Relaxed surfaces of LaBiS2O (Pmn21)

Miller indices refer to the conventional cell with roughly a = 4.0 Å, b = 14.0 Å, c = 4.1 Å. A slab's termination, or an adsorbate's site, needn't be the most stable one. Unless it was free, the lattice is the bulk crystal's, which may come from another functional.

A (010) slab (2 Bi, 2 La, 2 O and 4 S atoms), relaxed in r2SCAN+D4:
10
Lattice="4.0319 0 0 0 4.0592 0 0 0 26.5886" pbc="T T F"
S 0 0.193 7.864
Bi 2.016 1.919 8.154
S 2.016 2.027 10.627
La 0 0 12.047
O 0 2.027 13.292
O 2.016 4.056 13.296
La 2.016 2.03 14.542
S 0 4.057 15.962
Bi 0 3.949 18.434
S 2.016 2.223 18.725
